Relaxed structures: P4/mmm TaRu(110) on P42/mnm GeO2(101)

3 cells of TaRu(110) on 2 of GeO2(101), with [1-10] along [010]; the film is strained by +3.7% and +2.3% in the plane and −4.5% along its normal. The learned potential PET-MAD placed the film on the substrate, for up to three pairs of terminations. DFT then relaxed up to 6 Å on each side of the interface, with the rest of the substrate held and the rest of the film rigid, and the same atoms of each slab alone.

The interface (32 Ge, 64 O, 18 Ru and 18 Ta atoms), relaxed in r2SCAN+rVV10:
132
Lattice="4.3996 0 0 0 10.5116 0 0 0 44.8" pbc="T T F"
O 0.731 1.678 7.046
O 1.466 4.305 7.047
O 0.731 6.933 7.046
O 1.466 9.561 7.047
Ge 0.379 0.202 7.918
Ge 1.815 2.829 7.918
Ge 0.379 5.458 7.918
Ge 1.815 8.085 7.918
O 2.976 1.628 8.601
O 3.619 4.257 8.607
O 2.976 6.884 8.601
O 3.619 9.513 8.607
O 0.921 0.387 9.643
O 1.278 3.014 9.643
O 0.921 5.643 9.643
O 1.278 8.269 9.643
Ge 2.243 1.548 10.331
Ge 4.356 4.176 10.332
Ge 2.243 6.803 10.331
Ge 4.356 9.431 10.332
O 3.079 0.058 11.081
O 3.519 2.686 11.081
O 3.079 5.314 11.081
O 3.519 7.942 11.081
O 1.348 1.473 12.001
O 0.853 4.1 12.001
O 1.348 6.729 12.001
O 0.853 9.356 12.001
Ge 0 2.609 12.741
Ge 2.2 5.237 12.741
Ge 0 7.865 12.741
Ge 2.2 10.493 12.741
O 3.544 1.106 13.477
O 3.055 3.734 13.477
O 3.544 6.362 13.477
O 3.055 8.99 13.477
O 0.856 2.539 14.413
O 1.344 5.167 14.413
O 0.856 7.795 14.413
O 1.344 10.422 14.413
Ge 0 1.036 15.148
Ge 2.2 3.664 15.148
Ge 0 6.292 15.148
Ge 2.2 8.92 15.148
O 3.055 2.161 15.884
O 3.544 4.789 15.884
O 3.055 7.417 15.884
O 3.544 10.045 15.884
O 0.856 0.966 16.82
O 1.344 3.594 16.82
O 0.856 6.222 16.82
O 1.344 8.85 16.82
Ge 2.2 2.091 17.555
Ge 0 4.719 17.555
Ge 2.2 7.347 17.555
Ge 0 9.975 17.555
O 3.055 0.588 18.291
O 3.544 3.216 18.291
O 3.055 5.844 18.291
O 3.544 8.472 18.291
O 1.344 2.021 19.227
O 0.856 4.649 19.227
O 1.344 7.277 19.227
O 0.856 9.905 19.227
Ge 2.2 0.518 19.962
Ge 0 3.146 19.962
Ge 2.2 5.774 19.962
Ge 0 8.402 19.962
O 3.536 1.649 20.694
O 3.061 4.271 20.682
O 3.544 6.913 20.713
O 3.078 9.532 20.71
O 1.35 0.433 21.634
O 0.859 3.075 21.623
O 1.349 5.705 21.626
O 0.872 8.333 21.649
Ge 4.383 1.582 22.339
Ge 2.219 4.203 22.334
Ge 4.398 6.859 22.395
Ge 2.24 9.402 22.379
O 3.529 0.092 23.129
O 3.073 2.735 23.127
O 3.549 5.324 23.083
O 3.094 7.952 23.196
O 0.846 1.496 23.981
O 1.372 4.19 23.993
O 0.905 6.722 24.061
O 1.466 9.432 24.064
Ge 0.005 5.234 24.701
Ge 0.109 10.407 24.66
Ge 2.015 2.64 24.769
Ge 2.166 7.805 25.06
O 3.211 6.276 25.609
O 3.819 8.975 25.605
O 4.146 3.87 25.855
O 3.815 0.888 26.034
Ta 3.019 2.664 27.151
Ru 0.899 8.245 27.226
Ta 2.901 9.913 27.236
Ru 0.893 0.951 27.571
Ru 0.949 4.094 27.589
Ta 2.926 6.049 27.649
Ta 0.787 6.191 29.311
Ru 2.994 8.201 29.333
Ta 0.761 9.697 29.404
Ru 2.995 0.89 29.528
Ru 3.009 4.129 29.523
Ta 0.795 2.593 29.614
Ta 3.014 6.153 31.224
Ru 0.795 7.936 31.504
Ru 0.801 0.693 31.588
Ru 0.8 4.557 31.594
Ta 2.982 9.614 31.575
Ta 2.991 2.631 31.683
Ru 2.997 0.886 33.615
Ta 0.799 2.639 33.645
Ru 2.997 4.39 33.615
Ta 0.799 6.143 33.645
Ru 2.997 7.894 33.615
Ta 0.799 9.647 33.645
Ru 0.798 0.885 35.666
Ru 0.798 4.389 35.666
Ru 0.798 7.893 35.666
Ta 2.998 2.64 35.757
Ta 2.998 6.144 35.757
Ta 2.998 9.647 35.757
Ru 2.998 0.893 37.67
Ru 2.998 4.397 37.67
Ru 2.998 7.901 37.67
Ta 0.802 2.657 37.776
Ta 0.802 6.16 37.776
Ta 0.802 9.664 37.776

The strained slab of P4/mmm TaRu(110) alone (18 Ru and 18 Ta atoms), relaxed in r2SCAN+rVV10:
36
Lattice="4.3996 0 0 0 10.5116 0 0 0 24" pbc="T T F"
Ta 3.01 2.405 6.716
Ta 3.01 5.577 6.696
Ru 0.81 4.172 6.883
Ru 0.81 0.988 7.042
Ru 0.811 8.284 7.07
Ta 3.011 9.712 7.34
Ta 0.81 6.138 8.678
Ta 0.81 2.671 8.944
Ru 3.01 4.335 8.884
Ru 3.01 7.484 8.864
Ru 3.01 1.189 9.04
Ta 0.811 9.653 9.197
Ru 0.81 4.421 11.002
Ta 3.01 6.071 11.014
Ru 0.81 7.578 11.003
Ta 3.01 9.585 10.956
Ru 0.81 1.082 11.083
Ta 3.01 2.69 11.16
Ru 3.01 0.882 13.108
Ta 0.811 2.635 13.139
Ru 3.01 4.386 13.108
Ta 0.811 6.139 13.139
Ru 3.01 7.889 13.108
Ta 0.811 9.643 13.139
Ru 0.81 0.881 15.159
Ru 0.81 4.385 15.159
Ru 0.81 7.889 15.159
Ta 3.01 2.635 15.251
Ta 3.01 6.139 15.251
Ta 3.01 9.643 15.251
Ru 3.01 0.889 17.164
Ru 3.01 4.393 17.164
Ru 3.01 7.897 17.164
Ta 0.814 2.652 17.269
Ta 0.814 6.156 17.269
Ta 0.814 9.66 17.269
